Relaxed crystal structures

MoTeSe (Pnma), relaxed in r2SCAN+rVV10:
{"group": "Pnma", "cell": {"a": 13.973, "b": 3.418, "c": 5.905}, "sites": [["Mo", "4c", 0.2496, 0.25, 0.062], ["Te", "4c", 0.3837, 0.25, 0.3942], ["Se", "4c", 0.136, 0.25, 0.3956]]}

MoTeSe (Pnma), relaxed in rev-vdW-DF2:
{"group": "Pnma", "cell": {"a": 13.871, "b": 3.415, "c": 5.893}, "sites": [["Mo", "4c", 0.2496, 0.25, 0.0617], ["Te", "4c", 0.386, 0.25, 0.3938], ["Se", "4c", 0.1335, 0.25, 0.3955]]}
